Relaxed surfaces of Pd2B (Pnnm)

Miller indices refer to the conventional cell with roughly a = 4.7 Å, b = 5.1 Å, c = 3.1 Å. A slab's termination, or an adsorbate's site, needn't be the most stable one. Unless it was free, the lattice is the bulk crystal's, which may come from another functional.

A (110) slab with S added as an adsorbate (B12Pd24S), relaxed in RPBE with the first 24 atoms held:
37
Lattice="6.3579 0 0 0 7.0729 0 0 0 24.155" pbc="T T F"
Pd 0 6.612 5.989
Pd 3.179 6.612 5.989
Pd 1.589 1.877 7.011
Pd 4.768 1.877 7.011
B 0 3.252 7.272
B 3.179 3.252 7.272
B 1.589 6.783 7.305
B 4.768 6.783 7.305
Pd 1.589 4.612 7.558
Pd 4.768 4.612 7.558
Pd 0 7.016 8.747
Pd 3.179 7.016 8.747
Pd 0 2.825 9.413
Pd 3.179 2.825 9.413
Pd 1.589 5.173 10.486
Pd 4.768 5.173 10.486
B 1.589 3.035 10.827
B 4.768 3.035 10.827
B 0 6.571 10.827
B 3.179 6.571 10.827
Pd 1.589 0.896 11.169
Pd 4.768 0.896 11.169
Pd 0 3.245 12.242
Pd 3.179 3.245 12.242
Pd 6.356 6.144 12.909
Pd 3.177 6.192 12.912
Pd 1.624 1.55 14.096
Pd 4.727 1.551 14.1
B 3.175 2.977 14.342
B 1.587 6.44 14.317
B 4.766 6.439 14.314
Pd 1.545 4.286 14.596
Pd 4.807 4.286 14.597
B 6.357 2.774 15.042
Pd 6.352 6.845 15.635
Pd 3.177 6.545 15.655
S 6.348 1.925 16.661

A (110) slab with S added as an adsorbate (B12Pd24S), relaxed in RPBE with the first 24 atoms held:
37
Lattice="6.3579 0 0 0 7.0729 0 0 0 24.155" pbc="T T F"
Pd 0 6.612 5.989
Pd 3.179 6.612 5.989
Pd 1.589 1.877 7.011
Pd 4.768 1.877 7.011
B 0 3.252 7.272
B 3.179 3.252 7.272
B 1.589 6.783 7.305
B 4.768 6.783 7.305
Pd 1.589 4.612 7.558
Pd 4.768 4.612 7.558
Pd 0 7.016 8.747
Pd 3.179 7.016 8.747
Pd 0 2.825 9.413
Pd 3.179 2.825 9.413
Pd 1.589 5.173 10.486
Pd 4.768 5.173 10.486
B 1.589 3.035 10.827
B 4.768 3.035 10.827
B 0 6.571 10.827
B 3.179 6.571 10.827
Pd 1.589 0.896 11.169
Pd 4.768 0.896 11.169
Pd 0 3.245 12.242
Pd 3.179 3.245 12.242
Pd 0 6.143 12.904
Pd 3.179 6.105 12.903
Pd 1.503 1.409 14.182
Pd 4.854 1.409 14.182
B 3.179 2.682 14.285
B 1.608 6.339 14.338
B 4.749 6.339 14.338
Pd 1.696 4.162 14.6
Pd 4.662 4.162 14.6
B 0 2.789 14.969
Pd 0 6.198 15.692
Pd 3.179 6.56 15.662
S 0 3.805 16.518
